Relaxed structures: P63/mmc Sr(0001) on Fm-3m TiC(100)

3 cells of Sr(0001) on 5 of TiC(100), with [11-20] along [001]; the film is strained by +1.2% and −2.6% in the plane and +0.2% along its normal. The learned potential PET-MAD placed the film on the substrate, for up to three pairs of terminations. DFT then relaxed up to 6 Å on each side of the interface, with the rest of the substrate held and the rest of the film rigid, and the same atoms of each slab alone.

The interface (C30Sr12Ti30), relaxed in r2SCAN+rVV10:
72
Lattice="3.0589 3.0589 0 -9.1767 6.1178 0 0 0 38.4" pbc="T T F"
C -3.06 3.059 7.19
C -0.001 3.059 7.19
C 3.058 3.059 7.19
C -6.119 6.118 7.19
C -3.06 6.118 7.19
Ti -1.531 1.53 7.29
Ti 1.528 1.53 7.29
Ti -4.59 4.589 7.29
Ti -1.531 4.589 7.29
Ti -4.59 7.648 7.29
Ti -0.001 0.002 9.38
C -1.531 1.529 9.363
C 1.528 1.529 9.363
Ti -3.06 3.061 9.38
Ti -0.001 3.061 9.38
C -4.59 4.588 9.363
C -1.531 4.588 9.363
Ti -6.119 6.12 9.38
Ti -3.06 6.12 9.38
C -4.59 7.647 9.363
Ti -1.53 1.532 11.524
Ti 1.528 1.532 11.524
C -3.059 3.058 11.516
C 0 3.058 11.516
C 3.059 3.058 11.516
Ti -4.589 4.591 11.524
Ti -1.53 4.591 11.524
C -6.118 6.117 11.516
C -3.059 6.117 11.516
Ti -4.589 7.649 11.524
C -1.527 1.53 13.69
Ti -3.059 3.061 13.658
Ti 0.002 3.058 13.659
C -4.592 4.591 13.702
C -1.53 4.591 13.689
Ti -6.118 6.118 13.674
Ti -3.063 6.123 13.669
C -7.644 7.644 13.701
C -4.59 7.647 13.694
Ti -6.114 9.172 13.67
Ti -1.518 1.524 15.784
C -3.054 3.062 15.839
C 0.004 3.062 15.842
Ti -4.59 4.589 15.8
Ti -1.532 4.599 15.783
Ti -7.646 7.644 15.804
Ti -4.591 7.643 15.83
C 3.056 3.058 15.878
C -6.12 6.113 15.88
C -3.057 6.115 15.877
Ti -3.031 3.052 17.838
Ti -0.007 3.083 17.846
Ti 3.049 3.059 17.927
Ti -6.127 6.106 17.925
Ti -3.053 6.105 17.924
C -1.524 1.543 18.11
C -1.516 4.593 18.106
C -4.595 7.638 18.065
C 1.523 1.531 18.159
C -4.584 4.579 18.171
Sr 0.45 2.282 20.682
Sr -3.758 3.403 20.666
Sr -4.686 7.481 20.725
Sr 2.69 3.105 24.23
Sr -1.389 4.121 24.224
Sr -5.448 5.137 24.237
Sr 0.437 2.306 27.755
Sr -3.641 3.326 27.755
Sr -4.661 7.405 27.755
Sr 2.756 3.045 31.201
Sr -1.323 4.064 31.201
Sr -5.401 5.084 31.201

The strained slab of P63/mmc Sr(0001) alone (Sr12), relaxed in r2SCAN+rVV10:
12
Lattice="3.0589 3.0589 0 -9.1767 6.1178 0 0 0 24" pbc="T T F"
Sr 0.4 2.357 6.786
Sr -3.673 3.372 6.788
Sr -4.694 7.453 6.798
Sr 2.711 3.089 10.236
Sr -1.367 4.109 10.233
Sr -5.443 5.127 10.243
Sr 0.476 2.279 13.768
Sr -3.603 3.299 13.768
Sr -4.622 7.377 13.768
Sr 2.795 3.018 17.214
Sr -1.284 4.037 17.214
Sr -5.362 5.057 17.214
